Relaxed surfaces of Ge2Cr (I4/mcm)

Miller indices refer to the conventional cell with roughly a = 6.0 Å, c = 5.0 Å. A slab's termination, or an adsorbate's site, needn't be the most stable one. Unless it was free, the lattice is the bulk crystal's, which may come from another functional.

A (110) slab (12 Cr and 24 Ge atoms), relaxed in r2SCAN with the first 12 atoms held:
36
Lattice="5.0835 0 0 0 8.5811 0 0 0 25.8778" pbc="T T F"
Ge 2.542 2.145 11.431
Ge 0 6.436 11.431
Cr 1.271 0 12.302
Cr 3.813 0 12.302
Cr 1.271 4.291 12.302
Cr 3.813 4.291 12.302
Ge 0 2.145 13.173
Ge 2.542 6.436 13.173
Ge 2.542 0.871 14.447
Ge 2.542 3.419 14.447
Ge 0 5.162 14.447
Ge 0 7.71 14.447
Ge 0 2.145 7.264
Ge 2.542 6.436 7.264
Cr 1.271 0 8.104
Cr 3.813 0 8.104
Cr 1.271 4.291 8.104
Cr 3.813 4.291 8.104
Ge 2.542 2.145 8.576
Ge 0 6.436 8.576
Ge 0 0.89 10.212
Ge 0 3.4 10.212
Ge 2.542 5.181 10.212
Ge 2.542 7.691 10.212
Ge 0 2.145 15.836
Ge 2.542 6.436 15.836
Cr 1.271 0 16.568
Cr 3.813 0 16.568
Cr 1.271 4.291 16.568
Cr 3.813 4.291 16.568
Ge 2.542 2.145 17.477
Ge 0 6.436 17.477
Ge 0 0.735 18.831
Ge 0 3.555 18.831
Ge 2.542 5.026 18.831
Ge 2.542 7.846 18.831

A (101) slab (12 Cr and 24 Ge atoms), relaxed in r2SCAN:
36
Lattice="6.0677 0 0 0 7.9158 0 0 0 24.8132" pbc="T T F"
Ge 4.558 3.518 7.294
Ge 1.525 7.476 7.294
Cr 3.056 1.516 7.549
Ge 1.247 3.256 7.524
Cr 0.022 5.474 7.549
Ge 4.281 7.213 7.524
Ge 5.283 1.566 8.968
Ge 2.249 5.524 8.968
Cr 3.044 3.09 9.543
Cr 0.011 7.048 9.543
Ge 2.112 0.677 9.853
Ge 5.146 4.635 9.853
Ge 0.883 3.272 11.007
Ge 3.917 7.229 11.007
Cr 6.063 0.826 11.425
Cr 3.029 4.784 11.425
Ge 3.953 2.324 11.843
Ge 0.919 6.282 11.843
Ge 2.115 0.94 12.97
Ge 5.149 4.898 12.97
Cr 0.005 2.438 13.388
Cr 3.039 6.396 13.388
Ge 2.151 3.951 13.806
Ge 5.185 7.909 13.806
Ge 3.955 2.588 14.96
Ge 0.921 6.546 14.96
Cr 3.023 0.174 15.27
Cr 6.057 4.132 15.27
Ge 0.785 1.699 15.845
Ge 3.819 5.657 15.845
Ge 4.82 0.009 17.289
Cr 3.011 1.748 17.264
Ge 1.786 3.967 17.289
Cr 6.045 5.706 17.264
Ge 4.543 3.704 17.519
Ge 1.509 7.662 17.519

A (001) slab (12 Cr and 24 Ge atoms, net moment 0.8 μB), relaxed in r2SCAN:
36
Lattice="6.0677 0 0 0 6.0677 0 0 0 29.5305" pbc="T T F"
Cr 0 0 7.329
Ge 4.297 1.527 8.171
Ge 1.527 1.771 8.171
Ge 4.541 4.297 8.171
Ge 1.771 4.541 8.171
Cr 0 0 9.715
Cr 3.034 3.034 9.699
Ge 3.928 0.89 10.922
Ge 0.89 2.14 10.922
Ge 5.177 3.928 10.922
Ge 2.14 5.177 10.922
Cr 3.034 3.034 12.211
Cr 0 0 12.251
Ge 2.136 0.902 13.523
Ge 5.166 2.136 13.523
Ge 0.902 3.932 13.523
Ge 3.932 5.166 13.523
Cr 0 0 14.772
Cr 3.034 3.034 14.759
Ge 3.935 0.898 16.008
Ge 0.898 2.132 16.008
Ge 5.169 3.935 16.008
Ge 2.132 5.169 16.008
Cr 0 0 17.319
Cr 3.034 3.034 17.279
Ge 2.143 0.894 18.609
Ge 5.174 2.143 18.609
Ge 0.894 3.924 18.609
Ge 3.924 5.174 18.609
Cr 0 0 19.831
Cr 3.034 3.034 19.815
Ge 1.507 1.263 21.36
Ge 4.805 1.507 21.36
Ge 1.263 4.56 21.36
Ge 4.56 4.805 21.36
Cr 3.034 3.034 22.202

A (112) slab (20 Cr and 40 Ge atoms), relaxed in r2SCAN with the first 22 atoms held:
60
Lattice="8.5811 0 0 0 9.9738 0 0 0 24.5649" pbc="T T F"
Ge 2.145 1.841 10.864
Ge 2.145 6.828 10.864
Ge 5.162 0.745 11.514
Ge 7.71 0.745 11.514
Cr 0 3.239 11.514
Cr 4.291 3.239 11.514
Ge 5.162 5.732 11.514
Ge 7.71 5.732 11.514
Cr 0 8.226 11.514
Cr 4.291 8.226 11.514
Ge 2.145 4.636 12.163
Ge 2.145 9.623 12.163
Ge 6.436 3.137 13.051
Ge 6.436 8.124 13.051
Ge 0.871 2.041 13.7
Ge 3.419 2.041 13.7
Cr 0 4.534 13.7
Cr 4.291 4.534 13.7
Ge 0.871 7.028 13.7
Ge 3.419 7.028 13.7
Cr 0 9.521 13.7
Cr 4.291 9.521 13.7
Ge 4.337 3.229 7.006
Ge 8.534 3.229 7.006
Ge 4.337 8.216 7.006
Ge 8.534 8.216 7.006
Cr 4.322 0.718 7.152
Cr 8.549 0.718 7.152
Cr 4.322 5.705 7.152
Cr 8.549 5.705 7.152
Ge 2.145 1.932 7.666
Ge 2.145 6.918 7.666
Ge 6.436 0.627 8.538
Ge 6.436 5.614 8.538
Ge 0.877 4.368 9.265
Ge 3.414 4.368 9.265
Ge 0.877 9.355 9.265
Ge 3.414 9.355 9.265
Cr 0.011 1.894 9.36
Cr 4.279 1.894 9.36
Cr 0.011 6.881 9.36
Cr 4.279 6.881 9.36
Ge 6.436 3.37 9.828
Ge 6.436 8.357 9.828
Ge 6.436 0.86 14.333
Ge 6.436 5.847 14.333
Ge 2.145 4.397 15.316
Ge 2.145 9.384 15.316
Cr 4.293 0.852 15.836
Cr 8.578 0.852 15.836
Cr 4.293 5.839 15.836
Cr 8.578 5.839 15.836
Ge 5.098 3.286 15.91
Ge 7.774 3.286 15.91
Ge 5.098 8.273 15.91
Ge 7.774 8.273 15.91
Ge 2.145 2.018 16.367
Ge 2.145 7.005 16.367
Ge 6.436 0.328 17.061
Ge 6.436 5.315 17.061

A (110) slab (24 Cr and 48 Ge atoms, net moment 0.5 μB), relaxed in r2SCAN with the first 32 atoms held:
72
Lattice="8.5811 0 0 0 10.167 0 0 0 27.1516" pbc="T T F"
Ge 5.162 0 11.431
Ge 7.71 0 11.431
Ge 0.871 2.542 11.431
Ge 3.419 2.542 11.431
Ge 5.162 5.083 11.431
Ge 7.71 5.083 11.431
Ge 0.871 7.625 11.431
Ge 3.419 7.625 11.431
Ge 2.145 0 12.704
Ge 6.436 2.542 12.704
Ge 2.145 5.083 12.704
Ge 6.436 7.625 12.704
Cr 0 1.271 13.576
Cr 4.291 1.271 13.576
Cr 0 3.813 13.576
Cr 4.291 3.813 13.576
Cr 0 6.354 13.576
Cr 4.291 6.354 13.576
Cr 0 8.896 13.576
Cr 4.291 8.896 13.576
Ge 6.436 0 14.447
Ge 2.145 2.542 14.447
Ge 6.436 5.083 14.447
Ge 2.145 7.625 14.447
Ge 0.871 0 15.721
Ge 3.419 0 15.721
Ge 5.162 2.542 15.721
Ge 7.71 2.542 15.721
Ge 0.871 5.083 15.721
Ge 3.419 5.083 15.721
Ge 5.162 7.625 15.721
Ge 7.71 7.625 15.721
Ge 5.044 7.854 7.048
Ge 7.828 7.854 7.048
Ge 0.753 9.938 7.048
Ge 3.537 9.938 7.048
Ge 2.145 7.872 8.333
Ge 6.436 9.92 8.333
Ge 2.145 2.555 8.501
Ge 6.436 5.07 8.501
Cr 0.062 1.213 9.235
Cr 4.228 1.213 9.235
Cr 4.353 6.412 9.235
Cr 8.519 6.412 9.235
Cr 0 3.813 9.311
Cr 4.291 3.813 9.311
Ge 6.436 2.482 9.415
Ge 2.145 5.143 9.415
Cr 0 8.896 9.393
Cr 4.291 8.896 9.393
Ge 6.436 7.683 10.087
Ge 2.145 10.109 10.087
Ge 2.145 2.6 17.064
Ge 6.436 5.025 17.064
Ge 6.436 0.06 17.736
Ge 2.145 7.566 17.736
Cr 0 3.813 17.758
Cr 4.291 3.813 17.758
Cr 0 8.896 17.841
Cr 4.291 8.896 17.841
Cr 0.062 1.329 17.917
Cr 4.228 1.329 17.917
Cr 4.353 6.296 17.917
Cr 8.519 6.296 17.917
Ge 6.436 7.638 18.65
Ge 2.145 10.154 18.65
Ge 6.436 2.788 18.818
Ge 2.145 4.837 18.818
Ge 0.753 2.771 20.103
Ge 3.537 2.771 20.103
Ge 5.044 4.855 20.103
Ge 7.828 4.855 20.103
